Relaxed structures: Im-3m K(110) on P63/mmc Ti3Al(10-10)

4 cells of K(110) on 3 of Ti3Al(10-10), with [1-1-1] along [0001]; the film is strained by +4.6% and −4.4% in the plane and −0.8% along its normal. The learned potential PET-MAD placed the film on the substrate, for up to three pairs of terminations. DFT then relaxed up to 6 Å on each side of the interface, with the rest of the substrate held and the rest of the film rigid, and the same atoms of each slab alone.

The interface (Al18K16Ti54), relaxed in r2SCAN+rVV10:
88
Lattice="4.6238 0 0 0 17.2214 0 0 0 40.32" pbc="T T F"
Ti 3.467 0.005 6.57
Al 3.466 2.874 6.609
Ti 3.467 5.745 6.57
Al 3.466 8.614 6.609
Ti 3.467 11.486 6.57
Al 3.466 14.355 6.609
Ti 1.154 1.465 7.423
Ti 1.161 4.28 7.424
Ti 1.154 7.205 7.423
Ti 1.161 10.021 7.424
Ti 1.154 12.946 7.423
Ti 1.161 15.761 7.424
Ti 3.465 1.438 9.059
Ti 3.468 4.302 9.061
Ti 3.465 7.178 9.059
Ti 3.468 10.043 9.061
Ti 3.465 12.919 9.059
Ti 3.468 15.783 9.061
Ti 1.156 0.003 9.918
Al 1.152 2.872 9.892
Ti 1.156 5.743 9.918
Al 1.152 8.612 9.892
Ti 1.156 11.484 9.918
Al 1.152 14.353 9.892
Al 3.468 0 11.537
Ti 3.468 2.87 11.503
Al 3.468 5.74 11.537
Ti 3.468 8.611 11.503
Al 3.468 11.481 11.537
Ti 3.468 14.351 11.503
Ti 1.156 1.405 12.349
Ti 1.156 4.335 12.349
Ti 1.156 7.146 12.349
Ti 1.156 10.076 12.349
Ti 1.156 12.886 12.349
Ti 1.156 15.816 12.349
Ti 3.468 1.405 14.04
Ti 3.468 4.335 14.04
Ti 3.468 7.146 14.04
Ti 3.468 10.076 14.04
Ti 3.468 12.886 14.04
Ti 3.468 15.816 14.04
Al 1.156 0 14.852
Ti 1.156 2.87 14.886
Al 1.156 5.74 14.852
Ti 1.156 8.611 14.886
Al 1.156 11.481 14.852
Ti 1.156 14.351 14.886
Ti 3.468 0.003 16.46
Al 3.466 2.87 16.526
Ti 3.468 5.739 16.461
Al 3.469 8.605 16.518
Ti 3.467 11.48 16.497
Al 3.468 14.356 16.517
Ti 1.153 1.465 17.301
Ti 1.153 4.276 17.301
Ti 1.157 7.205 17.301
Ti 1.157 9.971 17.314
Ti 1.155 12.991 17.312
Ti 1.156 15.757 17.298
Ti 3.462 1.441 18.997
Ti 3.463 4.3 18.996
Ti 3.471 7.17 18.963
Ti 3.472 10.004 18.998
Ti 3.469 12.957 18.998
Ti 3.467 15.792 18.959
Ti 1.167 11.481 19.622
Ti 1.149 0.026 19.753
Al 1.149 2.87 19.786
Ti 1.154 5.713 19.756
Al 1.155 14.354 19.848
Al 1.16 8.608 19.856
K 3.428 2.87 22.488
K 3.478 7.328 22.501
K 3.539 11.448 22.501
K 3.441 15.604 22.472
K 0.784 0.621 26.226
K 0.868 5.058 26.306
K 1.628 9.409 26.327
K 3.398 13.637 26.513
K 2.762 2.888 30.039
K 3.917 7.194 30.039
K 0.45 11.499 30.039
K 1.606 15.804 30.039
K 4.497 0.734 33.754
K 1.029 5.04 33.754
K 2.185 9.345 33.754
K 3.341 13.65 33.754

The strained slab of Im-3m K(110) alone (K16), relaxed in r2SCAN+rVV10:
16
Lattice="4.6238 0 0 0 17.2214 0 0 0 25.6" pbc="T T F"
K 3.505 15.851 7.112
K 1.855 2.924 7.33
K 3.746 7.252 7.41
K 1.031 11.598 7.408
K 0.041 0.679 11.042
K 3.339 13.611 11.08
K 0.72 5.045 11.151
K 2.103 9.308 11.163
K 2.745 2.919 14.773
K 3.901 7.224 14.773
K 0.434 11.529 14.773
K 1.59 15.835 14.773
K 4.481 0.765 18.488
K 1.013 5.07 18.488
K 2.169 9.375 18.488
K 3.325 13.681 18.488

The interface (Al18K16Ti54), relaxed in r2SCAN+rVV10:
88
Lattice="4.6238 0 0 0 17.2214 0 0 0 40.32" pbc="T T F"
Ti 3.464 1.369 6.684
Ti 3.464 4.375 6.681
Ti 3.464 7.109 6.684
Ti 3.464 10.115 6.681
Ti 3.464 12.85 6.684
Ti 3.464 15.856 6.681
Al 1.153 2.872 7.342
Al 1.153 8.613 7.342
Al 1.153 14.353 7.342
Ti 1.155 0.002 7.466
Ti 1.155 5.742 7.466
Ti 1.155 11.482 7.466
Ti 3.466 2.871 8.983
Ti 3.466 8.611 8.983
Ti 3.466 14.352 8.983
Al 3.465 0.002 9.076
Al 3.465 5.742 9.076
Al 3.465 11.483 9.076
Ti 1.155 1.414 9.84
Ti 1.153 4.33 9.84
Ti 1.155 7.154 9.84
Ti 1.153 10.07 9.84
Ti 1.155 12.895 9.84
Ti 1.153 15.811 9.84
Ti 3.468 1.405 11.538
Ti 3.468 4.335 11.538
Ti 3.468 7.146 11.538
Ti 3.468 10.076 11.538
Ti 3.468 12.886 11.538
Ti 3.468 15.816 11.538
Al 1.156 0 12.349
Al 1.156 5.74 12.349
Al 1.156 11.481 12.349
Ti 1.156 2.87 12.384
Ti 1.156 8.611 12.384
Ti 1.156 14.351 12.384
Ti 3.468 0 13.972
Al 3.468 2.87 14.006
Ti 3.468 5.74 13.972
Al 3.468 8.611 14.006
Ti 3.468 11.481 13.972
Al 3.468 14.351 14.006
Ti 1.156 1.465 14.818
Ti 1.156 4.276 14.818
Ti 1.156 7.205 14.818
Ti 1.156 10.016 14.818
Ti 1.156 12.946 14.818
Ti 1.156 15.756 14.818
Ti 3.47 1.469 16.513
Ti 3.469 4.269 16.513
Ti 3.467 7.21 16.519
Ti 3.467 10.015 16.516
Ti 3.469 12.947 16.516
Ti 3.469 15.751 16.52
Al 1.158 2.869 17.312
Al 1.154 8.615 17.305
Al 1.157 14.347 17.306
Ti 1.159 0.006 17.407
Ti 1.155 5.734 17.406
Ti 1.155 11.481 17.415
Ti 3.471 2.869 18.87
Ti 3.465 8.613 18.886
Ti 3.47 14.347 18.889
Al 3.466 11.48 19.032
Al 3.473 0.003 19.059
Al 3.467 5.736 19.058
Ti 1.161 1.49 19.718
Ti 1.159 4.249 19.715
Ti 1.151 7.23 19.665
Ti 1.152 9.964 19.726
Ti 1.155 12.996 19.726
Ti 1.162 15.73 19.67
K 3.503 2.885 22.476
K 3.422 7.285 22.469
K 3.437 11.509 22.506
K 3.51 15.726 22.492
K 1.674 0.784 26.156
K 0.699 9.271 26.182
K 1.21 13.627 26.199
K 3.575 5.024 26.381
K 0.656 2.872 29.895
K 1.812 7.178 29.895
K 2.968 11.483 29.895
K 4.124 15.788 29.895
K 2.391 0.718 33.61
K 3.547 5.024 33.61
K 0.079 9.329 33.61
K 1.235 13.634 33.61
